Relaxed point defects in Ba2TiHfO6 (Fm-3m)

Each is one defect in a periodic cell, named by the atoms that it adds and removes. Nearby atoms may have rearranged, and its site needn't be the most stable one. Unless it was free, the lattice is the bulk crystal's, which may come from another functional.

Ti in place of one Ba atom (Ba11Hf6O36Ti7, charge +2), loosely relaxed in r2SCAN:
60
Lattice="8.1643 4.0822 -4.0822 4.0822 -8.1643 -4.0822 -4.0822 -4.0822 -8.1643" pbc="T T T"
Ba 6.178 -6.188 -14.272
O 8.523 -6.171 -12.579
O 2.088 -8.119 -12.267
O 6.119 -8.094 -12.297
O 4.109 -2.042 -12.292
Ti 4.027 -8.175 -12.201
O 4.077 -6.164 -12.246
O 6.233 -4.179 -12.24
Hf 4.074 -4.112 -12.205
O 8.256 -4.183 -10.356
O 4.168 -8.185 -10.307
O 4.137 -0.087 -10.294
O -0.118 -8.044 -10.199
Ba 2.025 -6.123 -10.202
Ba 6.109 -6.122 -10.197
O 0.004 -4.101 -10.247
O 4.051 -4.067 -10.168
Ba 2.025 -2.04 -10.219
Ba 6.106 -2.047 -10.245
O 2.078 -8.505 -8.499
O -2.121 -4.136 -8.315
O 8.121 -1.951 -8.328
O 0.044 -1.942 -8.311
Ti -0.022 -8.116 -8.212
Hf 4.115 -8.097 -8.171
O 8.139 -6.172 -8.157
O 4.018 -6.085 -8.206
O 6.056 -4.09 -8.223
Hf 8.158 -4.123 -8.155
O 10.227 -4.075 -8.157
Hf -0.063 -3.967 -8.162
O 4.114 -2.079 -8.163
Hf 4.015 -0.041 -8.161
O 0.053 -6.179 -8.099
O 2.027 -4.058 -8.069
Ti 4.072 -4.062 -8.133
Ti -4.026 -4.049 -8.117
Ti 8.271 -0.114 -8.079
O 6.173 0.187 -8.14
O 3.996 -8.14 -6.151
O 4.111 -4.1 -6.19
O 8.214 -0.054 -6.222
Ba 2.084 -6.16 -6.127
Ba 6.13 -6.11 -6.109
O 8.137 -4.005 -6.148
O -0.503 -3.599 -6.077
Ba 6.119 -2.065 -6.106
Ba 2.028 -2.028 -6.137
O 4.072 0.051 -6.108
Ba 6.133 2.063 -5.942
Ti -1.795 -2.304 -5.063
O 1.943 -4.062 -4.227
O 4.045 -6.172 -4.095
O -0.187 -2.087 -4.076
O 4.079 -1.988 -4.132
O 2.07 -0.046 -4.089
Ti 4.075 -0.045 -4.078
O 6.082 -0.018 -4.106
Hf 4.15 -4.123 -4.042
Ba 2.03 -2.009 -2.042
